Relaxed structures from a DFT study of C on O's site in a stack of orthorhombic Hf0.5Zr0.5O2 between TiN(111) electrodes

They can include metastable forms and reference structures, such as a clean host or a free molecule. Learned potentials proposed many of the starting structures, and made any amorphous part.

A periodic cell (CHf36N60O143Ti80Zr36, net moment 1.3 μB), relaxed in r2SCAN:
356
Lattice="15.1531 0 0 0 10.5307 0 -2.4378 1.1262 24.9902" pbc="T T T"
Ti 11.763 0.097 0.004
Ti 8.743 0.163 0.003
Ti 1.087 2.76 0.044
Ti 10.151 2.776 0.018
Ti 4.073 2.86 0.024
Ti 1.083 8.034 0.035
Ti 4.09 8.121 0.01
Ti 10.223 8.104 0.003
Ti 2.658 0.185 0.083
Ti 2.645 5.442 0.068
N 10.209 6.308 1.005
N 1.101 1.03 1.145
N 10.236 1.034 1.095
N 4.145 1.094 1.125
N 7.17 1.101 1.052
N 13.247 1.063 1.1
N 2.587 3.682 1.138
N 5.637 3.734 1.075
N 8.682 3.709 1.066
N 11.714 3.677 1.069
N 14.728 3.673 1.1
N 1.102 6.298 1.136
N 13.228 6.307 1.072
N 4.133 6.352 1.121
N 7.165 6.359 1.064
N 11.732 8.927 1.097
N 14.742 8.948 1.125
N 2.592 8.955 1.142
N 5.644 8.999 1.096
N 8.684 8.954 1.073
Ti 8.68 7.204 2.234
Ti 2.613 1.949 2.339
Ti 8.675 1.946 2.279
Ti 11.727 1.94 2.275
Ti 14.738 1.928 2.333
Ti 5.638 1.964 2.278
Ti 13.235 4.547 2.283
Ti 1.103 4.565 2.32
Ti 4.133 4.58 2.318
Ti 7.169 4.574 2.255
Ti 10.203 4.588 2.252
Ti 2.606 7.221 2.33
Ti 5.651 7.241 2.259
Ti 11.723 7.203 2.262
Ti 14.734 7.187 2.322
Ti 1.089 9.838 2.33
Ti 7.177 9.849 2.261
Ti 10.211 9.846 2.3
Ti 13.233 9.807 2.298
Ti 4.144 9.853 2.324
N 5.657 0.213 3.52
N 8.692 0.197 3.508
N 11.719 0.181 3.541
N 7.174 2.832 3.51
N 10.204 2.82 3.514
N 13.22 2.812 3.548
N 11.708 5.441 3.517
N 5.661 5.474 3.507
N 8.695 5.457 3.495
N 4.131 8.093 3.54
N 7.182 8.092 3.498
N 10.206 8.071 3.511
N 13.218 8.07 3.549
N 2.614 0.181 3.577
N 14.736 0.181 3.574
N 1.092 2.812 3.578
N 4.134 2.826 3.557
N 2.603 5.448 3.557
N 14.725 5.438 3.557
N 1.088 8.078 3.571
Ti 7.167 1.056 4.744
Ti 8.696 3.717 4.727
Ti 7.188 6.32 4.716
Ti 5.657 8.974 4.742
Ti 8.689 8.977 4.714
Ti 13.205 1.037 4.803
Ti 4.133 1.072 4.799
Ti 10.193 1.086 4.753
Ti -0.43 3.692 4.792
Ti 2.605 3.718 4.798
Ti 5.68 3.696 4.763
Ti 11.704 3.684 4.789
Ti 1.086 6.304 4.813
Ti 4.123 6.32 4.758
Ti 10.198 6.348 4.75
Ti 13.189 6.298 4.792
Ti -0.419 8.964 4.797
Ti 2.622 8.962 4.802
Ti 11.702 8.953 4.798
Ti 1.118 1.058 4.854
N 8.681 1.945 5.945
N 4.164 4.585 5.931
N 7.177 4.605 5.915
N 5.692 7.239 5.904
N 8.698 7.193 5.926
N 10.19 9.817 5.939
N 7.181 9.872 5.904
N -0.429 1.923 6.014
N 2.655 1.917 6.03
N 5.667 1.972 5.996
N 11.713 1.959 5.972
N 1.096 4.568 6.004
N 10.179 4.56 5.958
N 13.169 4.595 6.012
N -0.454 7.19 5.994
N 2.615 7.186 5.968
N 11.701 7.217 5.974
N 1.091 9.829 6.007
N 4.17 9.823 5.971
N 13.167 9.861 6.011
Ti 7.264 2.867 7.026
Ti 5.647 5.558 7.008
Ti 7.246 8.153 7.007
Ti 5.686 10.706 7.045
Ti 10.199 2.749 7.132
Ti 1.111 2.82 7.147
Ti 4.182 2.887 7.051
Ti 13.251 2.861 7.1
Ti -0.471 5.428 7.117
Ti 8.638 5.407 7.096
Ti 11.608 5.505 7.101
Ti 4.221 8.001 7.112
Ti 10.19 8.026 7.127
Ti 1.071 8.073 7.124
Ti 13.226 8.127 7.095
Ti -0.494 10.684 7.136
Ti 8.704 10.663 7.072
Ti 11.611 10.783 7.1
Ti 2.698 5.492 7.152
Ti 2.676 10.574 7.198
O 5.819 8.995 8.149
O 1.129 6.376 8.344
O 1.265 1.088 8.394
O 8.712 3.581 8.448
C 4.307 6.338 8.45
O 8.683 8.883 8.437
O 9.966 1.012 8.482
O -0.549 3.495 8.455
O 9.94 6.27 8.491
O -0.573 8.745 8.455
O 4.13 0.553 8.572
O 4.532 2.927 8.943
Zr 10.426 4.485 9.611
Zr 0.728 4.704 9.583
Zr 2.671 7.4 9.581
Zr 10.425 9.749 9.594
Zr 0.675 9.986 9.59
Zr 8.052 1.867 9.744
Zr 2.787 2.186 9.651
Zr 5.016 4.688 9.722
Zr 8.063 7.1 9.691
Zr 13.137 1.731 9.83
Zr 13.11 7.025 9.825
Zr 4.86 9.579 9.827
O 6.654 0.586 10.617
O 6.652 3.192 10.72
O 11.739 3.2 10.699
O 6.681 5.865 10.709
O 6.607 8.433 10.717
O 11.722 8.463 10.704
O 11.724 0.557 10.806
O 11.716 5.83 10.804
O 1.374 3.238 10.947
O 1.814 0.679 10.997
O -0.802 5.558 11.034
O 1.778 5.944 11.033
O 1.35 8.541 11.001
O 9.209 3.121 11.13
O 9.184 5.756 11.081
O 9.18 8.375 11.107
O -0.79 10.818 11.087
O 9.179 11.026 11.084
O 3.946 8.113 11.272
O -1.111 2.801 11.461
O 3.845 2.761 11.512
O 14.021 8.063 11.465
O 4.409 10.631 11.625
O 4.443 5.378 11.687
Hf 7.74 9.738 11.928
Hf 5.517 1.805 12.015
Hf 10.58 1.835 12.04
Hf 12.91 4.414 12.04
Hf 7.757 4.47 11.965
Hf 10.563 7.104 12.035
Hf 5.525 7.069 12.052
Hf 12.897 9.674 12.054
Hf 0.498 1.782 12.2
Hf 2.745 4.405 12.182
Hf 0.483 7.052 12.211
Hf 2.708 9.677 12.196
O 6.901 0.654 13.244
O 11.905 0.616 13.31
O 6.462 3.289 13.266
O 11.524 3.26 13.279
O 6.91 5.924 13.28
O 11.904 5.882 13.299
O 11.518 8.525 13.282
O 6.47 8.564 13.267
O 1.422 3.171 13.469
O 1.781 5.806 13.503
O 1.427 8.427 13.49
O 1.776 11.063 13.486
O 8.86 9.25 13.728
O 9.534 1.355 13.789
O 8.859 3.981 13.751
O 9.535 6.618 13.79
O -0.596 1.28 13.921
O -1.258 3.976 13.874
O -0.606 6.538 13.917
O -1.258 9.239 13.879
O 4.562 1.395 13.969
O 3.748 3.982 14.028
O 4.554 6.679 13.967
O 3.767 9.219 13.971
Zr 7.838 2.229 14.559
Zr 12.901 2.202 14.617
Zr 10.517 4.835 14.585
Zr 5.468 4.859 14.573
Zr 7.844 7.498 14.563
Zr 12.895 7.467 14.615
Zr 5.469 10.121 14.566
Zr 10.503 10.101 14.586
Zr 2.847 2.169 14.726
Zr 2.833 7.421 14.744
Zr 0.409 4.789 14.752
Zr 0.401 10.056 14.76
O 6.489 3.472 15.85
O 6.879 0.828 15.855
O 11.89 0.84 15.894
O 11.528 3.471 15.87
O 6.881 6.094 15.863
O 11.89 6.104 15.884
O 6.489 8.738 15.854
O 11.526 8.738 15.868
O 1.779 0.845 16.007
O 1.43 3.467 16.034
O 1.775 6.108 16.025
O 1.431 8.734 16.039
O 8.884 2.81 16.342
O 8.886 8.08 16.335
O -1.225 2.792 16.413
O 4.468 5.411 16.401
O 9.508 5.425 16.373
O -1.227 8.059 16.413
O 4.469 10.669 16.397
O 9.501 10.695 16.372
O 3.819 2.78 16.484
O -0.613 5.431 16.492
O 3.821 8.054 16.479
O -0.613 10.696 16.494
Hf 5.514 1.879 17.105
Hf 10.524 1.893 17.134
Hf 7.839 4.512 17.127
Hf 5.513 7.148 17.105
Hf 10.528 7.159 17.122
Hf 7.832 9.786 17.127
Hf 2.814 4.525 17.222
Hf 12.87 4.51 17.163
Hf 2.816 9.791 17.222
Hf 12.862 9.778 17.166
Hf 0.431 1.889 17.257
Hf 0.424 7.153 17.268
O 6.509 3.23 18.403
O 11.514 3.26 18.433
O 6.846 5.873 18.431
O 11.869 5.892 18.438
O 6.498 8.501 18.422
O 11.513 8.52 18.426
O 6.842 11.14 18.441
O 1.758 5.812 18.527
O 1.76 11.084 18.516
O 11.862 11.153 18.454
O 1.444 3.185 18.59
O 1.447 8.452 18.592
O 4.463 1.352 18.811
O 4.459 6.622 18.8
O 9.482 1.382 18.879
O -1.258 3.979 18.916
O 3.828 3.96 18.938
O 8.845 3.99 18.922
O 9.486 6.632 18.862
O -1.257 9.246 18.915
O 3.826 9.232 18.944
O 8.846 9.259 18.887
O -0.613 1.345 19.007
O -0.612 6.61 19.013
Zr 7.841 2.222 19.736
Zr 12.874 2.24 19.721
Zr 5.462 4.867 19.665
Zr 10.488 4.888 19.692
Zr 7.847 7.471 19.703
Zr 12.867 7.508 19.715
Zr 5.45 10.142 19.684
Zr 10.472 10.146 19.706
Zr 2.885 2.16 19.775
Zr 0.389 4.808 19.791
Zr 2.895 7.424 19.779
Zr 0.394 10.075 19.782
O 1.708 0.948 21.038
O 6.435 3.544 20.998
O 11.446 8.813 21.048
O 11.418 3.539 21.056
O 4.211 5.759 21.123
O 6.774 6.148 21.095
O 1.713 6.21 21.055
O 11.887 6.169 21.062
O 6.427 8.785 21.067
O 4.196 11.022 21.141
O 6.744 11.425 21.098
O 11.907 11.44 21.094
O 1.41 3.587 21.242
O 1.4 8.851 21.24
O 8.925 8.202 21.333
O -1.26 2.968 21.412
O 3.865 3.075 21.442
O 9.405 5.62 21.373
O -1.253 8.231 21.407
O 3.856 8.325 21.445
O 9.42 10.909 21.363
O 8.849 2.924 21.472
O -0.71 5.518 21.489
O -0.693 10.785 21.487
Hf 7.894 9.801 22.122
Hf 0.292 1.935 22.18
Hf 5.342 1.993 22.212
Hf 7.88 4.615 22.166
Hf 2.85 4.734 22.234
Hf 0.281 7.186 22.191
Hf 5.354 7.222 22.214
Hf 12.826 9.881 22.249
Hf 2.831 9.964 22.221
Hf 10.488 2.01 22.265
Hf 12.798 4.634 22.271
Hf 10.473 7.26 22.271
O 12.199 3.044 23.629
O 4.599 5.696 23.619
O 11.071 5.659 23.591
O 12.218 8.316 23.622
O 10.952 10.96 23.638
O 6.34 3.06 23.663
O 1.629 5.759 23.666
O 1.625 11.043 23.652
O 4.736 11.082 23.656
O 0.209 8.342 23.85
O 7.765 11.008 23.766
O 0.195 3.06 23.852
Ti 10.769 3.939 24.916
Ti 4.727 4.026 24.928
Ti 9.306 6.516 24.917
Ti 6.193 6.592 24.927
Ti 10.833 9.216 24.936
Ti 4.677 9.294 24.92
Ti 3.203 1.314 24.984
Ti 12.315 1.307 24.969
Ti 3.22 6.613 24.962
Ti 12.331 6.577 24.95

A periodic cell (CHf36N60O143Ti80Zr36, net moment 1.3 μB), relaxed in r2SCAN:
356
Lattice="15.1531 0 0 0 10.5307 0 -2.4378 1.1262 24.9902" pbc="T T T"
Ti 8.71 0.144 0.009
Ti 11.74 0.075 0.005
Ti 5.616 0.163 -0.001
Ti 1.061 2.736 0.049
Ti 4.053 2.84 0.027
Ti 10.128 2.758 0.023
Ti 1.061 8.011 0.046
Ti 4.072 8.101 0.015
Ti 10.194 8.078 -0.002
Ti 2.631 0.157 0.085
Ti 2.62 5.417 0.074
N 10.185 6.287 1.007
N 10.215 1.011 1.093
N 13.22 1.041 1.102
N 4.116 1.067 1.129
N 7.146 1.076 1.058
N 2.563 3.656 1.144
N 5.612 3.714 1.082
N 8.657 3.686 1.071
N 11.69 3.657 1.072
N 14.707 3.651 1.107
N 1.078 6.273 1.144
N 4.105 6.328 1.129
N 7.139 6.336 1.071
N 13.204 6.285 1.076
N 2.569 8.926 1.147
N 8.657 8.933 1.075
N 11.707 8.902 1.096
N 14.72 8.921 1.132
N 5.619 8.978 1.104
N 1.078 1.005 1.15
Ti 8.658 7.182 2.24
Ti 2.584 1.926 2.345
Ti 5.62 1.938 2.272
Ti 8.653 1.918 2.281
Ti 11.698 1.922 2.281
Ti 14.715 1.904 2.333
Ti 1.082 4.54 2.332
Ti 7.143 4.547 2.272
Ti 13.212 4.522 2.285
Ti 4.109 4.553 2.329
Ti 10.175 4.573 2.259
Ti 2.576 7.193 2.341
Ti 5.622 7.217 2.265
Ti 11.698 7.179 2.268
Ti 14.709 7.158 2.329
Ti 1.067 9.811 2.335
Ti 4.118 9.819 2.335
Ti 7.147 9.82 2.273
Ti 10.186 9.824 2.303
Ti 13.21 9.782 2.3
N 5.633 0.188 3.524
N 8.665 0.176 3.515
N 7.149 2.81 3.515
N 10.178 2.798 3.52
N 13.198 2.785 3.545
N 5.626 5.45 3.516
N 8.667 5.435 3.505
N 11.68 5.416 3.524
N 10.177 8.045 3.515
N 7.155 8.07 3.506
N 11.694 10.681 3.538
N 1.067 2.783 3.586
N 4.104 2.796 3.561
N 2.579 5.416 3.574
N 14.704 5.411 3.569
N 1.067 8.047 3.583
N 13.194 8.041 3.554
N 4.106 8.061 3.557
N 2.587 10.68 3.58
N 14.714 10.68 3.576
Ti 8.69 3.678 4.742
Ti 7.156 6.311 4.713
Ti 8.671 8.96 4.72
Ti 4.107 1.041 4.777
Ti 13.172 1.008 4.8
Ti 7.143 1.063 4.752
Ti 10.178 1.056 4.755
Ti -0.458 3.662 4.792
Ti 2.578 3.681 4.825
Ti 5.627 3.655 4.779
Ti 11.691 3.654 4.779
Ti 1.073 6.269 4.84
Ti 4.08 6.301 4.768
Ti 10.163 6.32 4.77
Ti 13.158 6.271 4.799
Ti -0.438 8.926 4.799
Ti 2.599 8.939 4.826
Ti 11.671 8.913 4.797
Ti 5.643 8.953 4.759
Ti 1.091 1.013 4.855
N 7.146 4.57 5.839
N 5.659 7.212 5.91
N 8.66 7.165 5.943
N 10.166 9.791 5.946
N 7.165 9.865 5.914
N -0.458 1.887 6.009
N 2.607 1.873 6.028
N 5.673 1.946 5.969
N 8.656 1.932 5.968
N 11.699 1.928 5.957
N 1.077 4.536 6.033
N 4.127 4.526 5.965
N 10.124 4.547 6.001
N 13.14 4.569 6.013
N 2.594 7.146 6.006
N -0.477 7.157 6.007
N 11.676 7.193 5.98
N 1.066 9.791 6.013
N 4.148 9.802 5.982
N 13.153 9.827 6.01
Ti 5.603 5.509 7.021
Ti 7.212 8.117 7.024
Ti 5.653 10.748 7.038
Ti 4.153 2.72 7.083
Ti 10.226 2.713 7.118
Ti 1.067 2.791 7.15
Ti 13.216 2.828 7.085
Ti 7.19 2.919 7.101
Ti -0.502 5.391 7.119
Ti 11.573 5.478 7.094
Ti 1.054 8.036 7.141
Ti 4.208 7.982 7.137
Ti 10.172 8.002 7.133
Ti 13.198 8.096 7.096
Ti -0.5 10.659 7.14
Ti 8.673 10.678 7.064
Ti 11.594 10.748 7.087
Ti 2.715 5.401 7.226
Ti 8.469 5.384 7.189
Ti 2.645 10.54 7.219
O 5.799 9.011 8.145
O 1.196 1.083 8.384
O 6.78 4.707 8.372
O 1.126 6.325 8.382
O 8.684 8.891 8.439
O 4.194 0.857 8.469
O 9.985 0.982 8.463
O -0.604 3.455 8.462
O 8.888 3.503 8.466
O 9.91 6.238 8.489
C 4.274 6.29 8.472
O -0.618 8.694 8.501
Zr 2.759 2.216 9.528
Zr 10.475 4.49 9.627
Zr 0.618 4.703 9.612
Zr 2.689 7.43 9.566
Zr 10.436 9.751 9.594
Zr 0.669 9.978 9.6
Zr 8.083 1.88 9.73
Zr 5.141 4.573 9.671
Zr 8.113 7.117 9.696
Zr 13.161 1.782 9.816
Zr 13.165 7.102 9.82
Zr 4.908 9.692 9.818
O 6.643 0.607 10.621
O 11.787 3.227 10.722
O 6.741 5.913 10.748
O 6.612 8.484 10.699
O 11.75 8.506 10.725
O 11.739 0.594 10.792
O 6.728 3.208 10.755
O 11.772 5.867 10.791
O 1.508 3.296 10.939
O 1.788 0.715 10.996
O 1.812 5.947 11.002
O 1.387 8.552 11.001
O 9.19 0.506 11.084
O 4.064 2.971 11.099
O 9.253 3.137 11.145
O -0.772 5.638 11.084
O 9.247 5.761 11.1
O 9.195 8.384 11.101
O -0.793 10.885 11.081
O 4 8.206 11.21
O -0.999 2.92 11.361
O -1.087 8.131 11.485
O 4.437 5.439 11.565
O 4.357 10.768 11.571
Hf 7.756 9.757 11.927
Hf 5.542 1.857 11.995
Hf 10.598 1.852 12.043
Hf 12.936 4.45 12.046
Hf 7.812 4.505 11.982
Hf 5.543 7.095 12.013
Hf 10.606 7.125 12.033
Hf 12.918 9.721 12.061
Hf 0.524 1.832 12.185
Hf 2.794 4.459 12.17
Hf 0.515 7.072 12.208
Hf 2.723 9.72 12.169
O 6.912 0.682 13.229
O 11.923 0.641 13.316
O 6.493 3.316 13.274
O 11.56 3.281 13.282
O 6.918 5.947 13.29
O 11.935 5.91 13.3
O 6.487 8.581 13.256
O 11.541 8.552 13.291
O 1.475 3.193 13.456
O 1.812 5.82 13.484
O 1.451 8.458 13.489
O 1.798 11.093 13.486
O 8.876 9.275 13.722
O 9.551 1.376 13.789
O 8.888 4.008 13.767
O 9.558 6.642 13.787
O -0.582 1.314 13.884
O 4.555 1.428 13.896
O -1.217 3.991 13.854
O 3.82 3.967 13.926
O -0.571 6.572 13.926
O 4.543 6.678 13.904
O 3.808 9.243 13.921
O -1.242 9.276 13.896
Zr 12.922 2.222 14.626
Zr 7.863 2.254 14.563
Zr 5.502 4.886 14.57
Zr 10.545 4.865 14.592
Zr 7.865 7.524 14.557
Zr 12.924 7.5 14.621
Zr 10.52 10.12 14.59
Zr 5.489 10.153 14.551
Zr 2.867 2.183 14.731
Zr 2.863 7.456 14.733
Zr 0.431 4.818 14.752
Zr 0.424 10.088 14.755
O 6.887 0.861 15.848
O 6.507 8.772 15.845
O 11.903 0.867 15.898
O 6.514 3.507 15.857
O 11.553 3.499 15.873
O 6.896 6.128 15.868
O 11.911 6.133 15.886
O 11.547 8.765 15.875
O 1.787 0.883 16.011
O 1.463 3.504 16.028
O 1.792 6.148 16.013
O 1.454 8.774 16.041
O 8.904 2.832 16.346
O 8.907 8.105 16.328
O 4.459 10.721 16.345
O -1.197 2.822 16.402
O 9.527 5.447 16.371
O 4.465 5.452 16.355
O -1.206 8.083 16.418
O 3.857 8.098 16.448
O 9.512 10.719 16.367
O 3.859 2.83 16.451
O -0.594 5.453 16.486
O -0.605 10.729 16.482
Hf 5.534 1.908 17.107
Hf 10.539 1.914 17.14
Hf 7.863 4.535 17.137
Hf 5.53 7.173 17.104
Hf 10.545 7.183 17.124
Hf 7.85 9.806 17.127
Hf 12.89 4.535 17.17
Hf 2.836 4.558 17.223
Hf 2.836 9.823 17.221
Hf 12.883 9.801 17.173
Hf 0.442 1.913 17.267
Hf 0.443 7.178 17.271
O 6.53 3.24 18.413
O 11.533 3.276 18.433
O 6.851 5.884 18.435
O 11.884 5.91 18.441
O 6.517 8.511 18.42
O 11.531 8.536 18.43
O 6.848 11.15 18.437
O 1.766 5.826 18.524
O 1.768 11.095 18.519
O 11.873 11.168 18.46
O 1.465 3.2 18.591
O 1.467 8.465 18.598
O 4.456 1.353 18.779
O 4.453 6.621 18.771
O 9.493 1.396 18.876
O -1.238 3.989 18.914
O 3.855 3.967 18.922
O 8.864 4.005 18.925
O 9.495 6.645 18.854
O 3.855 9.236 18.922
O -1.238 9.261 18.916
O 8.862 9.273 18.883
O -0.602 1.36 19.008
O -0.6 6.624 19.011
Zr 12.883 2.252 19.729
Zr 5.475 4.878 19.675
Zr 10.505 4.905 19.697
Zr 7.864 7.482 19.708
Zr 12.88 7.522 19.721
Zr 5.464 10.154 19.685
Zr 10.484 10.159 19.712
Zr 2.902 2.17 19.778
Zr 7.862 2.235 19.75
Zr 0.403 4.822 19.796
Zr 2.916 7.436 19.784
Zr 0.409 10.085 19.793
O 1.72 0.962 21.042
O 6.449 3.56 21.011
O 11.458 8.826 21.049
O 11.429 3.551 21.054
O 4.214 5.789 21.11
O 1.726 6.224 21.055
O 6.781 6.165 21.1
O 11.898 6.183 21.067
O 6.442 8.798 21.064
O 4.194 11.049 21.116
O 6.747 11.439 21.098
O 11.916 11.45 21.101
O 1.42 3.6 21.247
O 8.943 8.216 21.331
O 1.413 8.864 21.253
O -1.252 2.981 21.415
O 3.884 3.102 21.431
O 9.413 5.639 21.365
O -1.24 8.243 21.41
O 3.88 8.355 21.434
O 9.42 10.928 21.357
O 8.863 2.942 21.479
O -0.703 5.53 21.489
O -0.687 10.798 21.491
Hf 7.906 9.809 22.123
Hf 0.302 1.946 22.18
Hf 5.341 1.997 22.214
Hf 7.896 4.637 22.171
Hf 2.863 4.753 22.242
Hf 0.293 7.194 22.194
Hf 5.362 7.236 22.224
Hf 2.851 9.981 22.235
Hf 10.501 2.022 22.28
Hf 12.804 4.643 22.278
Hf 10.486 7.272 22.287
Hf 12.833 9.888 22.256
O 12.18 3.03 23.623
O 11.066 5.646 23.587
O 4.573 5.68 23.611
O 12.2 8.304 23.618
O 10.938 10.949 23.636
O 4.696 11.064 23.637
O 6.313 3.043 23.68
O 1.605 5.745 23.665
O 1.602 11.027 23.655
O 7.734 10.996 23.772
O 0.176 3.042 23.863
O 0.185 8.322 23.863
Ti 10.749 3.916 24.919
Ti 4.697 4.01 24.935
Ti 9.281 6.495 24.919
Ti 6.166 6.57 24.931
Ti 10.81 9.195 24.938
Ti 4.648 9.27 24.926
Ti 12.297 1.277 24.974
Ti 3.192 6.588 24.971
Ti 12.31 6.551 24.961
